Relaxed structures from a DFT study of iPrOH adsorbed on bare rutile SnO2(110)

They can include metastable forms and reference structures, such as a clean host or a free molecule. Learned potentials proposed many of the starting structures, and made any amorphous part.

A slab (C3H8O97Sn48), relaxed in r2SCAN+rVV10 with the first 72 atoms held:
156
Lattice="11.7086 0 0 4.0184 10.9974 0 0 0 34" pbc="T T F"
O 7.163 0.916 5
O 9.784 2.749 5
O 12.405 4.582 5
O 3.318 6.415 5
O 5.939 8.248 5
O 8.56 10.081 5
Sn 5.852 0 6.164
Sn 8.473 1.833 6.164
Sn 11.095 3.666 6.164
Sn 13.716 5.498 6.164
Sn 4.628 7.331 6.164
Sn 7.25 9.164 6.164
O 9.682 0.104 6.285
O 4.644 1.728 6.286
O 12.303 1.937 6.285
O 7.265 3.561 6.286
O 3.216 3.77 6.285
O 9.886 5.394 6.286
O 5.837 5.603 6.285
O 12.507 7.226 6.286
O 8.458 7.436 6.285
O 3.42 9.059 6.286
O 11.079 9.269 6.285
O 6.041 10.892 6.286
Sn 11.706 0 6.57
Sn 2.619 1.833 6.57
Sn 5.24 3.666 6.57
Sn 7.861 5.498 6.57
Sn 10.482 7.331 6.57
Sn 13.104 9.164 6.57
O 7.163 0.916 7.616
O 9.784 2.749 7.616
O 12.405 4.582 7.616
O 3.318 6.415 7.616
O 5.939 8.248 7.616
O 8.56 10.08 7.616
O 11.706 0 8.556
O 2.619 1.833 8.556
O 5.24 3.666 8.556
O 7.861 5.499 8.556
O 10.482 7.332 8.556
O 13.103 9.165 8.556
Sn 7.163 0.916 9.634
Sn 9.784 2.749 9.634
Sn 12.405 4.582 9.634
Sn 3.317 6.415 9.634
Sn 5.939 8.248 9.634
Sn 8.56 10.081 9.634
O 9.226 0.756 9.745
O 5.099 1.077 9.744
O 11.848 2.589 9.745
O 7.72 2.91 9.744
O 2.76 4.421 9.745
O 10.341 4.743 9.744
O 5.381 6.254 9.745
O 12.962 6.576 9.744
O 8.002 8.087 9.745
O 3.875 8.409 9.744
O 10.623 9.92 9.745
O 6.496 10.242 9.744
Sn 1.308 0.916 9.898
Sn 3.929 2.749 9.898
Sn 6.551 4.582 9.898
Sn 9.172 6.415 9.898
Sn 11.793 8.248 9.898
Sn 14.414 10.081 9.898
O 11.706 0 11.166
O 2.619 1.833 11.166
O 5.24 3.666 11.166
O 7.861 5.498 11.166
O 10.482 7.331 11.166
O 13.104 9.164 11.166
O 7.169 0.944 11.723
O 9.773 2.763 11.737
O 12.377 4.586 11.722
O 3.312 6.426 11.715
O 5.932 8.257 11.719
O 8.552 10.09 11.715
Sn 5.854 0.007 12.969
Sn 8.481 1.847 13.035
Sn 11.078 3.663 13.029
Sn 13.708 5.5 12.969
Sn 4.622 7.338 12.984
Sn 7.245 9.172 12.984
O 9.643 0.161 13.136
O 12.263 1.994 13.133
O 3.171 3.83 13.106
O 5.792 5.667 13.123
O 8.413 7.5 13.122
O 11.038 9.328 13.107
Sn 11.701 0.009 13.249
O 4.678 1.676 13.156
Sn 2.612 1.842 13.249
O 7.295 3.519 13.178
Sn 5.228 3.674 13.237
O 9.915 5.35 13.176
Sn 7.852 5.513 13.242
O 12.544 7.175 13.153
Sn 10.478 7.344 13.24
O 3.455 9.008 13.154
Sn 13.097 9.173 13.247
O 6.078 10.842 13.153
O 7.161 0.871 14.316
O 12.442 4.57 14.318
O 3.325 6.404 14.326
O 5.942 8.243 14.329
O 8.566 10.068 14.326
O 9.803 2.731 14.39
O 11.705 0.009 15.269
O 2.597 1.866 15.27
O 5.156 3.733 15.251
O 7.797 5.599 15.269
O 10.452 7.42 15.255
O 13.082 9.186 15.267
Sn 7.149 0.92 16.298
O 7.681 2.867 16.346
Sn 12.405 4.595 16.297
Sn 3.321 6.417 16.308
Sn 5.924 8.268 16.309
Sn 8.554 10.079 16.309
Sn 9.755 2.787 16.448
O 10.392 4.759 16.39
O 9.163 0.821 16.609
O 5.119 1.028 16.564
O 11.811 2.68 16.644
Sn 6.531 4.572 16.639
O 13.002 6.54 16.57
O 3.901 8.359 16.58
O 10.567 9.984 16.645
O 6.53 10.2 16.58
Sn 1.294 0.944 16.712
Sn 3.918 2.754 16.72
O 2.719 4.494 16.651
O 5.354 6.326 16.662
Sn 9.189 6.432 16.659
O 7.942 8.137 16.666
Sn 11.79 8.262 16.724
Sn 14.397 10.101 16.695
O 2.628 1.818 17.893
O 5.277 3.646 17.868
O 7.978 5.321 17.855
O 10.483 7.31 17.876
O 13.104 9.18 17.889
O 4.015 10.99 17.875
H 8.776 4.193 18.348
O 9.395 3.345 18.488
H 8.056 0.819 18.867
H 6.952 2.268 18.97
H 10.534 1.109 19.45
C 7.77 1.712 19.438
C 8.984 2.595 19.681
C 10.185 1.838 20.187
H 7.398 1.345 20.397
H 11.006 2.52 20.41
H 8.701 3.385 20.385
H 9.924 1.299 21.099

A slab (C3H8O97Sn48), relaxed in r2SCAN+rVV10 with the first 72 atoms held:
156
Lattice="11.7086 0 0 4.0184 10.9974 0 0 0 34" pbc="T T F"
O 7.163 0.916 5
O 9.784 2.749 5
O 12.405 4.582 5
O 3.318 6.415 5
O 5.939 8.248 5
O 8.56 10.081 5
Sn 5.852 0 6.164
Sn 8.473 1.833 6.164
Sn 11.095 3.666 6.164
Sn 13.716 5.498 6.164
Sn 4.628 7.331 6.164
Sn 7.25 9.164 6.164
O 9.682 0.104 6.285
O 4.644 1.728 6.286
O 12.303 1.937 6.285
O 7.265 3.561 6.286
O 3.216 3.77 6.285
O 9.886 5.394 6.286
O 5.837 5.603 6.285
O 12.507 7.226 6.286
O 8.458 7.436 6.285
O 3.42 9.059 6.286
O 11.079 9.269 6.285
O 6.041 10.892 6.286
Sn 11.706 0 6.57
Sn 2.619 1.833 6.57
Sn 5.24 3.666 6.57
Sn 7.861 5.498 6.57
Sn 10.482 7.331 6.57
Sn 13.104 9.164 6.57
O 7.163 0.916 7.616
O 9.784 2.749 7.616
O 12.405 4.582 7.616
O 3.318 6.415 7.616
O 5.939 8.248 7.616
O 8.56 10.08 7.616
O 11.706 0 8.556
O 2.619 1.833 8.556
O 5.24 3.666 8.556
O 7.861 5.499 8.556
O 10.482 7.332 8.556
O 13.103 9.165 8.556
Sn 7.163 0.916 9.634
Sn 9.784 2.749 9.634
Sn 12.405 4.582 9.634
Sn 3.317 6.415 9.634
Sn 5.939 8.248 9.634
Sn 8.56 10.081 9.634
O 9.226 0.756 9.745
O 5.099 1.077 9.744
O 11.848 2.589 9.745
O 7.72 2.91 9.744
O 2.76 4.421 9.745
O 10.341 4.743 9.744
O 5.381 6.254 9.745
O 12.962 6.576 9.744
O 8.002 8.087 9.745
O 3.875 8.409 9.744
O 10.623 9.92 9.745
O 6.496 10.242 9.744
Sn 1.308 0.916 9.898
Sn 3.929 2.749 9.898
Sn 6.551 4.582 9.898
Sn 9.172 6.415 9.898
Sn 11.793 8.248 9.898
Sn 14.414 10.081 9.898
O 11.706 0 11.166
O 2.619 1.833 11.166
O 5.24 3.666 11.166
O 7.861 5.498 11.166
O 10.482 7.331 11.166
O 13.104 9.164 11.166
O 7.166 0.941 11.72
O 9.775 2.764 11.733
O 12.38 4.587 11.72
O 3.313 6.426 11.715
O 5.933 8.257 11.72
O 8.551 10.088 11.716
Sn 5.851 0.006 12.969
Sn 8.479 1.845 13.022
Sn 11.081 3.664 13.026
Sn 13.71 5.501 12.969
Sn 4.623 7.339 12.985
Sn 7.244 9.172 12.986
O 9.642 0.162 13.134
O 12.262 1.993 13.136
O 3.174 3.83 13.109
O 5.792 5.667 13.123
O 8.413 7.499 13.125
O 11.038 9.33 13.107
O 4.679 1.676 13.153
Sn 2.613 1.842 13.249
O 7.296 3.518 13.174
Sn 5.23 3.674 13.241
O 9.915 5.35 13.176
Sn 7.851 5.511 13.244
O 12.544 7.176 13.155
Sn 10.479 7.345 13.239
O 3.455 9.007 13.152
O 6.077 10.841 13.153
Sn 11.7 0.008 13.252
Sn 13.097 9.174 13.25
O 7.159 0.877 14.312
O 12.447 4.571 14.31
O 3.328 6.408 14.328
O 5.942 8.244 14.332
O 8.564 10.07 14.328
O 9.795 2.727 14.376
O 11.702 0 15.273
O 2.606 1.857 15.269
O 5.17 3.725 15.257
O 7.791 5.593 15.271
O 10.449 7.428 15.253
O 13.082 9.193 15.271
Sn 7.147 0.919 16.291
Sn 12.407 4.6 16.29
O 10.396 4.763 16.348
Sn 3.323 6.423 16.311
Sn 5.926 8.268 16.312
Sn 8.553 10.078 16.311
Sn 9.759 2.784 16.422
O 7.687 2.865 16.379
O 9.149 0.819 16.624
O 5.117 1.027 16.57
O 11.809 2.675 16.596
O 2.721 4.498 16.641
Sn 9.189 6.425 16.646
O 13.003 6.542 16.564
O 3.905 8.366 16.592
O 10.567 9.983 16.647
O 6.529 10.2 16.594
Sn 1.29 0.944 16.706
Sn 3.918 2.758 16.721
Sn 6.535 4.57 16.666
O 5.357 6.327 16.669
O 7.945 8.136 16.665
Sn 11.791 8.261 16.72
Sn 14.392 10.109 16.718
O 11.686 0.036 17.888
O 2.606 1.843 17.891
O 5.263 3.654 17.877
O 8.004 5.309 17.861
O 10.489 7.291 17.872
O 13.11 9.154 17.894
H 8.825 4.138 18.388
O 9.388 3.256 18.468
H 12.173 3.92 18.771
H 11.029 5.258 19.194
C 11.411 4.273 19.479
H 10.707 2.237 19.628
C 10.296 3.249 19.618
H 11.933 4.376 20.431
C 9.44 3.5 20.841
H 9.01 4.504 20.806
H 8.629 2.774 20.897
H 10.046 3.417 21.744

A slab (C3H8O97Sn48), relaxed in r2SCAN+rVV10 with the first 72 atoms held:
156
Lattice="11.7086 0 0 4.0184 10.9974 0 0 0 34" pbc="T T F"
O 7.163 0.916 5
O 9.784 2.749 5
O 12.405 4.582 5
O 3.318 6.415 5
O 5.939 8.248 5
O 8.56 10.081 5
Sn 5.852 0 6.164
Sn 8.473 1.833 6.164
Sn 11.095 3.666 6.164
Sn 13.716 5.498 6.164
Sn 4.628 7.331 6.164
Sn 7.25 9.164 6.164
O 9.682 0.104 6.285
O 4.644 1.728 6.286
O 12.303 1.937 6.285
O 7.265 3.561 6.286
O 3.216 3.77 6.285
O 9.886 5.394 6.286
O 5.837 5.603 6.285
O 12.507 7.226 6.286
O 8.458 7.436 6.285
O 3.42 9.059 6.286
O 11.079 9.269 6.285
O 6.041 10.892 6.286
Sn 11.706 0 6.57
Sn 2.619 1.833 6.57
Sn 5.24 3.666 6.57
Sn 7.861 5.498 6.57
Sn 10.482 7.331 6.57
Sn 13.104 9.164 6.57
O 7.163 0.916 7.616
O 9.784 2.749 7.616
O 12.405 4.582 7.616
O 3.318 6.415 7.616
O 5.939 8.248 7.616
O 8.56 10.08 7.616
O 11.706 0 8.556
O 2.619 1.833 8.556
O 5.24 3.666 8.556
O 7.861 5.499 8.556
O 10.482 7.332 8.556
O 13.103 9.165 8.556
Sn 7.163 0.916 9.634
Sn 9.784 2.749 9.634
Sn 12.405 4.582 9.634
Sn 3.317 6.415 9.634
Sn 5.939 8.248 9.634
Sn 8.56 10.081 9.634
O 9.226 0.756 9.745
O 5.099 1.077 9.744
O 11.848 2.589 9.745
O 7.72 2.91 9.744
O 2.76 4.421 9.745
O 10.341 4.743 9.744
O 5.381 6.254 9.745
O 12.962 6.576 9.744
O 8.002 8.087 9.745
O 3.875 8.409 9.744
O 10.623 9.92 9.745
O 6.496 10.242 9.744
Sn 1.308 0.916 9.898
Sn 3.929 2.749 9.898
Sn 6.551 4.582 9.898
Sn 9.172 6.415 9.898
Sn 11.793 8.248 9.898
Sn 14.414 10.081 9.898
O 11.706 0 11.166
O 2.619 1.833 11.166
O 5.24 3.666 11.166
O 7.861 5.498 11.166
O 10.482 7.331 11.166
O 13.104 9.164 11.166
O 7.168 0.944 11.72
O 9.775 2.765 11.738
O 12.377 4.587 11.723
O 3.311 6.426 11.715
O 5.931 8.257 11.719
O 8.55 10.09 11.714
Sn 5.852 0.006 12.965
Sn 8.482 1.848 13.028
Sn 11.079 3.664 13.032
Sn 13.708 5.5 12.97
Sn 4.621 7.338 12.985
Sn 7.244 9.172 12.985
O 9.643 0.163 13.133
O 12.262 1.994 13.134
O 3.172 3.83 13.106
O 5.792 5.667 13.122
O 8.413 7.5 13.121
O 11.037 9.329 13.105
O 4.679 1.676 13.155
Sn 2.612 1.843 13.249
O 7.295 3.518 13.177
Sn 5.228 3.674 13.239
O 9.915 5.349 13.176
Sn 7.852 5.512 13.242
O 12.544 7.177 13.155
Sn 10.478 7.344 13.24
O 3.454 9.008 13.155
Sn 13.096 9.175 13.248
O 6.077 10.842 13.155
Sn 11.7 0.009 13.251
O 7.164 0.871 14.308
O 12.443 4.57 14.318
O 3.326 6.404 14.326
O 5.941 8.242 14.329
O 8.567 10.068 14.324
O 9.798 2.73 14.394
O 11.697 0.013 15.271
O 2.599 1.868 15.27
O 5.16 3.731 15.253
O 7.798 5.593 15.267
O 10.452 7.421 15.254
O 13.078 9.198 15.269
Sn 7.149 0.913 16.283
Sn 12.409 4.593 16.298
Sn 3.322 6.418 16.309
Sn 5.923 8.268 16.309
Sn 8.553 10.078 16.307
O 7.676 2.86 16.366
O 10.397 4.761 16.395
Sn 9.755 2.791 16.451
O 9.153 0.823 16.645
O 5.12 1.027 16.558
O 11.811 2.679 16.639
Sn 6.532 4.572 16.645
O 13.002 6.539 16.563
O 3.901 8.361 16.576
O 10.567 9.982 16.644
O 6.529 10.201 16.574
Sn 1.295 0.945 16.71
Sn 3.922 2.755 16.724
O 2.722 4.494 16.652
O 5.354 6.326 16.663
Sn 9.19 6.433 16.657
O 7.942 8.138 16.662
Sn 11.792 8.26 16.723
Sn 14.396 10.103 16.706
O 2.63 1.816 17.892
O 5.278 3.648 17.874
O 7.981 5.325 17.851
O 10.482 7.312 17.875
O 13.112 9.162 17.891
O 4.021 10.99 17.878
H 8.799 4.178 18.361
O 9.407 3.33 18.496
H 8.179 1.715 18.966
H 10.571 1.161 19.449
C 8.819 2.43 19.503
H 7.14 3.735 19.918
C 9.952 1.695 20.172
C 7.971 3.26 20.44
H 10.578 2.4 20.724
H 9.549 0.964 20.874
H 8.581 4.027 20.921
H 7.559 2.611 21.214

A slab (C3H8O97Sn48), relaxed in r2SCAN+rVV10 with the first 72 atoms held:
156
Lattice="11.7086 0 0 4.0184 10.9974 0 0 0 34" pbc="T T F"
O 7.163 0.916 5
O 9.784 2.749 5
O 12.405 4.582 5
O 3.318 6.415 5
O 5.939 8.248 5
O 8.56 10.081 5
Sn 5.852 0 6.164
Sn 8.473 1.833 6.164
Sn 11.095 3.666 6.164
Sn 13.716 5.498 6.164
Sn 4.628 7.331 6.164
Sn 7.25 9.164 6.164
O 9.682 0.104 6.285
O 4.644 1.728 6.286
O 12.303 1.937 6.285
O 7.265 3.561 6.286
O 3.216 3.77 6.285
O 9.886 5.394 6.286
O 5.837 5.603 6.285
O 12.507 7.226 6.286
O 8.458 7.436 6.285
O 3.42 9.059 6.286
O 11.079 9.269 6.285
O 6.041 10.892 6.286
Sn 11.706 0 6.57
Sn 2.619 1.833 6.57
Sn 5.24 3.666 6.57
Sn 7.861 5.498 6.57
Sn 10.482 7.331 6.57
Sn 13.104 9.164 6.57
O 7.163 0.916 7.616
O 9.784 2.749 7.616
O 12.405 4.582 7.616
O 3.318 6.415 7.616
O 5.939 8.248 7.616
O 8.56 10.08 7.616
O 11.706 0 8.556
O 2.619 1.833 8.556
O 5.24 3.666 8.556
O 7.861 5.499 8.556
O 10.482 7.332 8.556
O 13.103 9.165 8.556
Sn 7.163 0.916 9.634
Sn 9.784 2.749 9.634
Sn 12.405 4.582 9.634
Sn 3.317 6.415 9.634
Sn 5.939 8.248 9.634
Sn 8.56 10.081 9.634
O 9.226 0.756 9.745
O 5.099 1.077 9.744
O 11.848 2.589 9.745
O 7.72 2.91 9.744
O 2.76 4.421 9.745
O 10.341 4.743 9.744
O 5.381 6.254 9.745
O 12.962 6.576 9.744
O 8.002 8.087 9.745
O 3.875 8.409 9.744
O 10.623 9.92 9.745
O 6.496 10.242 9.744
Sn 1.308 0.916 9.898
Sn 3.929 2.749 9.898
Sn 6.551 4.582 9.898
Sn 9.172 6.415 9.898
Sn 11.793 8.248 9.898
Sn 14.414 10.081 9.898
O 11.706 0 11.166
O 2.619 1.833 11.166
O 5.24 3.666 11.166
O 7.861 5.498 11.166
O 10.482 7.331 11.166
O 13.104 9.164 11.166
O 7.19 0.912 11.723
O 9.793 2.734 11.738
O 12.399 4.555 11.72
O 3.327 6.407 11.714
O 5.945 8.239 11.719
O 8.565 10.07 11.715
Sn 8.488 1.835 13.032
Sn 11.085 3.65 13.028
Sn 2.006 5.492 12.965
Sn 4.633 7.324 12.985
Sn 7.255 9.158 12.985
Sn 9.878 10.995 12.97
O 4.686 1.668 13.106
O 7.305 3.504 13.134
O 9.924 5.335 13.133
O 12.548 7.167 13.105
O 3.464 8.996 13.121
O 6.085 10.829 13.122
O 9.652 0.149 13.176
Sn 2.631 1.824 13.239
O 12.272 1.98 13.177
Sn 5.246 3.656 13.249
O 3.18 3.822 13.156
O 5.799 5.654 13.155
Sn 10.489 7.321 13.248
O 8.423 7.488 13.155
Sn 13.107 9.151 13.24
O 11.041 9.319 13.155
Sn 4.025 10.983 13.242
Sn 7.867 5.489 13.251
O 7.124 0.928 14.318
O 12.403 4.627 14.308
O 3.309 6.427 14.324
O 5.935 8.254 14.329
O 8.551 10.092 14.326
O 9.769 2.768 14.394
O 2.698 1.767 15.253
O 5.26 3.63 15.27
O 7.87 5.484 15.271
O 10.507 7.297 15.269
O 13.133 9.074 15.254
O 4.078 10.902 15.267
Sn 7.158 0.905 16.297
Sn 12.418 4.584 16.284
Sn 3.324 6.417 16.307
Sn 5.953 8.227 16.309
Sn 8.555 10.077 16.309
O 9.17 0.736 16.393
O 11.89 2.638 16.367
Sn 9.812 2.707 16.451
Sn 1.326 0.925 16.645
O 7.756 2.819 16.64
O 2.738 4.471 16.558
O 10.414 4.675 16.645
O 5.347 6.295 16.574
O 13.018 6.513 16.644
O 7.976 8.134 16.576
O 10.583 9.956 16.563
O 5.136 1.003 16.652
Sn 3.936 2.743 16.724
Sn 6.563 4.552 16.71
Sn 9.19 6.392 16.706
Sn 11.793 8.235 16.723
O 3.934 8.357 16.662
Sn 14.395 10.062 16.657
O 6.522 10.169 16.663
O 11.585 0.173 17.851
O 2.58 1.85 17.875
O 5.228 3.682 17.892
O 7.855 5.504 17.878
O 10.472 7.334 17.891
O 13.103 9.184 17.874
H 10.767 1.318 18.36
O 10.156 2.165 18.495
H 11.381 3.781 18.973
C 10.741 3.063 19.505
H 8.985 4.326 19.451
H 0.714 1.762 19.919
C 9.605 3.793 20.175
C 11.588 2.231 20.441
H 8.981 3.086 20.725
H 10.979 1.458 20.913
H 10.006 4.525 20.877
H 11.993 2.875 21.221
